Relaxed structures: Nb4Mo

Films of Nb4Mo were cut with (100), (110) or (101) faces. Each has the bulk's composition, and bare surfaces. Indices refer to the conventional cell of the ordered crystal (I4/m). On the cubic axes of the simpler crystal in which Nb and Mo aren't told apart, (100) is of the type {210}, (110) is of the type {310} and (101) is of the type {521}. The in-plane lattice was held at the bulk's, and all atoms relaxed.

The (100) surface of Nb4Mo (I4/m), 10.9 Å film, relaxed in r2SCAN:
15
Lattice="3.2399 0 0 0 7.3456 0 0 0 23.2567" pbc="T T F"
Nb 1.62 0.701 6.729
Nb 0 5.858 7.281
Mo 1.62 3.835 8.055
Nb 0 1.55 8.646
Nb 1.62 6.676 9.494
Nb 0 4.429 10.121
Nb 1.62 2.174 10.927
Mo 0 0 11.628
Nb 1.62 5.171 12.329
Nb 0 2.917 13.136
Nb 1.62 0.67 13.763
Nb 0 5.796 14.611
Mo 1.62 3.51 15.202
Nb 0 1.487 15.976
Nb 1.62 6.644 16.527

The (100) surface of Nb4Mo (I4/m), 10.9 Å film, relaxed in PBEsol:
15
Lattice="3.2186 0 0 0 7.2687 0 0 0 23.2567" pbc="T T F"
Nb 1.609 0.681 6.765
Nb 0 5.789 7.307
Mo 1.609 3.774 8.082
Nb 0 1.519 8.68
Nb 1.609 6.594 9.507
Nb 0 4.383 10.14
Nb 1.609 2.16 10.924
Mo 0 0 11.628
Nb 1.609 5.109 12.332
Nb 0 2.886 13.116
Nb 1.609 0.674 13.749
Nb 0 5.75 14.577
Mo 1.609 3.495 15.175
Nb 0 1.48 15.949
Nb 1.609 6.587 16.492

The (110) surface of Nb4Mo (I4/m), 10.3 Å film, relaxed in r2SCAN:
10
Lattice="3.2399 0 0 -1.62 5.1942 0 0 0 22.1619" pbc="T T F"
Nb 0 0.76 6.659
Nb 1.62 2.984 7.425
Mo 0 5.126 8.496
Nb 0 1.996 9.487
Nb 1.62 4.125 10.525
Nb 1.62 1.069 11.637
Nb 0 3.198 12.675
Mo 0 0.068 13.666
Nb 1.62 2.21 14.737
Nb 0 4.435 15.503

The (110) surface of Nb4Mo (I4/m), 10.3 Å film, relaxed in PBEsol:
10
Lattice="3.2186 0 0 -1.6093 5.1397 0 0 0 22.1619" pbc="T T F"
Nb 0 0.784 6.689
Nb 1.609 2.974 7.456
Mo 0 5.089 8.519
Nb 0 1.99 9.502
Nb 1.609 4.088 10.535
Nb 1.609 1.052 11.627
Nb 0 3.149 12.66
Mo 0 0.05 13.643
Nb 1.609 2.165 14.706
Nb 0 4.355 15.473

The (101) surface of Nb4Mo (I4/m), 8.8 Å film, relaxed in r2SCAN:
15
Lattice="5.4409 0.0018 0 -0.4841 5.4193 0 0 0 21.2591" pbc="T T F"
Nb 1.396 1.545 6.695
Nb 4 0.427 7.192
Mo 0.469 4.686 7.731
Nb 2.861 3.27 8.2
Nb -0.015 2.101 8.863
Nb 2.429 0.704 9.416
Nb 4.471 4.905 10.009
Mo 1.459 3.643 10.63
Nb 3.887 2.383 11.25
Nb 0.972 1.162 11.843
Nb 2.932 5.185 12.396
Nb 0.057 4.016 13.059
Mo 2.448 2.6 13.528
Nb 4.842 1.442 14.067
Nb 2.006 0.321 14.564

The (101) surface of Nb4Mo (I4/m), 8.8 Å film, relaxed in PBEsol:
15
Lattice="5.3858 0 0 -0.4809 5.3643 0 0 0 21.2591" pbc="T T F"
Nb 1.386 1.513 6.715
Nb 3.946 0.393 7.201
Mo 0.47 4.604 7.753
Nb 2.849 3.226 8.213
Nb -0.017 2.053 8.871
Nb 2.406 0.7 9.428
Nb 4.414 4.85 10.013
Mo 1.443 3.605 10.63
Nb 3.857 2.361 11.247
Nb 0.96 1.146 11.831
Nb 2.902 5.157 12.388
Nb 0.036 3.985 13.046
Mo 2.415 2.607 13.506
Nb 4.806 1.454 14.058
Nb 1.98 0.334 14.544
